Relaxed crystal structures

Zr11VO24 (P1), relaxed in HSE06:
{"group": "P1", "cell": {"a": 6.817, "b": 7.22, "c": 9.481, "alpha": 93.62, "beta": 91.48, "gamma": 116.01}, "sites": [["Zr", "1a", 0, 0, 0], ["Zr", "1a", 0.0177, 0.5408, 0.9569], ["Zr", "1a", 0.1308, 0.7767, 0.6469], ["Zr", "1a", 0.1641, 0.3152, 0.5982], ["Zr", "1a", 0.3196, 0.6618, 0.3341], ["Zr", "1a", 0.3587, 0.2026, 0.2913], ["Zr", "1a", 0.4667, 0.4278, 0.9752], ["Zr", "1a", 0.6532, 0.3267, 0.6699], ["Zr", "1a", 0.6875, 0.8697, 0.6252], ["Zr", "1a", 0.7949, 0.1077, 0.306], ["Zr", "1a", 0.8334, 0.6507, 0.2667], ["V", "1a", 0.5328, 0.9736, 0.9337], ["O", "1a", 0.0233, 0.4745, 0.7217], ["O", "1a", 0.0296, 0.9898, 0.2232], ["O", "1a", 0.0408, 0.0129, 0.6292], ["O", "1a", 0.067, 0.7152, 0.4286], ["O", "1a", 0.0913, 0.6043, 0.1694], ["O", "1a", 0.1238, 0.3111, 0.9739], ["O", "1a", 0.1243, 0.3263, 0.3755], ["O", "1a", 0.0869, 0.815, 0.8684], ["O", "1a", 0.3625, 0.1314, 0.0447], ["O", "1a", 0.3613, 0.6555, 0.5586], ["O", "1a", 0.4015, 0.3863, 0.7623], ["O", "1a", 0.3919, 0.7154, 0.9558], ["O", "1a", 0.4188, 0.2607, 0.5048], ["O", "1a", 0.4457, 0.9664, 0.3028], ["O", "1a", 0.4583, 0.9914, 0.7214], ["O", "1a", 0.4575, 0.4952, 0.2082], ["O", "1a", 0.6899, 0.8107, 0.3874], ["O", "1a", 0.6996, 0.3231, 0.8935], ["O", "1a", 0.736, 0.0531, 0.0895], ["O", "1a", 0.7107, 0.3463, 0.2939], ["O", "1a", 0.7607, 0.9506, 0.8403], ["O", "1a", 0.7725, 0.6311, 0.6361], ["O", "1a", 0.7869, 0.6599, 0.0449], ["O", "1a", 0.7894, 0.1636, 0.5423]]}

Sr2MnZrO6 (Fm-3m), relaxed in HSE06:
{"group": "Fm-3m", "cell": {"a": 7.89}, "sites": [["Sr", "8c", 0.25, 0.25, 0.25], ["Mn", "4a", 0, 0, 0], ["Zr", "4b", 0.5, 0.5, 0.5], ["O", "24e", 0.2391, 0, 0]]}

FeZrSbO6 (P312), relaxed in HSE06:
{"group": "P312", "cell": {"a": 5.1, "c": 4.585}, "sites": [["Fe", "1a", 0, 0, 0], ["Zr", "1d", "1/3", "2/3", 0.5], ["Sb", "1e", "2/3", "1/3", 0], ["O", "6l", 0.3395, 0.0107, 0.2349]]}

MnZrO3 (R3c), relaxed in HSE06:
{"group": "R3c", "cell": {"a": 5.394, "c": 14.426}, "sites": [["Mn", "6a", 0, 0, 0], ["Zr", "6a", 0, 0, 0.2161], ["O", "18b", 0.0443, 0.354, 0.283]]}

Sr2CrZrO6 (I4/m), relaxed in HSE06:
{"group": "I4/m", "cell": {"a": 5.545, "c": 8.054}, "sites": [["Sr", "4d", 0, 0.5, 0.25], ["Cr", "2a", 0, 0, 0], ["Zr", "2b", 0, 0, 0.5], ["O", "4e", 0, 0, 0.244], ["O", "8h", 0.2039, 0.2713, 0]]}

BaEuZr2O6 (P4/mmm), relaxed in HSE06:
{"group": "P4/mmm", "cell": {"a": 4.164, "c": 8.328}, "sites": [["Ba", "1a", 0, 0, 0], ["Eu", "1b", 0, 0, 0.5], ["Zr", "2h", 0.5, 0.5, 0.2533], ["O", "1c", 0.5, 0.5, 0], ["O", "1d", 0.5, 0.5, 0.5], ["O", "4i", 0, 0.5, 0.2561]]}

BaEuHfZrO6 (F-43m), relaxed in HSE06:
{"group": "F-43m", "cell": {"a": 8.314}, "sites": [["Ba", "4a", 0, 0, 0], ["Eu", "4b", 0.5, 0.5, 0.5], ["Hf", "4c", 0.25, 0.25, 0.25], ["Zr", "4d", 0.75, 0.75, 0.75], ["O", "24g", 0.0005, 0.25, 0.25]]}
